Relaxed structures: P-3m1 MgI2(0001) on P-3m1 SrZn2As2(0001)

1 cell of MgI2(0001) on 1 of SrZn2As2(0001), with [2-1-10] along [11-20]; the film is strained by +1.1% and +1.1% in the plane and −0.4% along its normal. The learned potential PET-MAD placed the film on the substrate, for up to three pairs of terminations. DFT then relaxed up to 6 Å on each side of the interface, with the rest of the substrate held and the rest of the film rigid, and the same atoms of each slab alone.

The interface (8 As, 6 I, 3 Mg, 4 Sr and 8 Zn atoms), relaxed in r2SCAN+rVV10:
29
Lattice="4.2022 0 0 -2.1011 3.6392 0 0 0 60.48" pbc="T T F"
Zn 2.1 1.214 6.936
As -0.003 2.425 7.284
Sr 0 0.004 9.39
As 2.101 1.213 11.361
Zn 0 2.426 12.081
Zn 2.101 1.213 13.949
As 0 2.426 14.669
Sr 0 0 16.638
As 2.101 1.213 18.608
Zn 0 2.426 19.328
Zn 2.101 1.213 21.196
As 0 2.426 21.916
Sr 0 0 23.885
As 2.101 1.213 25.854
Zn 0 2.426 26.575
Zn 2.101 1.213 28.443
As 0 2.426 29.155
Sr 4.201 0 31.114
As 2.098 1.213 33.183
Zn -0.003 2.426 33.575
I -0.003 2.433 36.746
Mg -0.003 0.007 38.385
I 2.098 1.22 40.033
I -0.015 2.435 43.524
Mg 4.188 0.009 45.175
I 2.086 1.222 46.827
I -0.019 2.432 50.346
Mg 4.183 0.004 51.991
I 2.084 1.219 53.629

The strained slab of P-3m1 MgI2(0001) alone (6 I and 3 Mg atoms), relaxed in r2SCAN+rVV10:
9
Lattice="4.2022 0 0 -2.1011 3.6392 0 0 0 30.24" pbc="T T F"
I -0.02 2.434 6.665
Mg 4.183 0.009 8.307
I 2.081 1.219 9.953
I -0.02 2.436 13.471
Mg 4.182 0.01 15.122
I 2.081 1.223 16.773
I -0.024 2.433 20.293
Mg 4.177 0.005 21.937
I 2.078 1.22 23.575
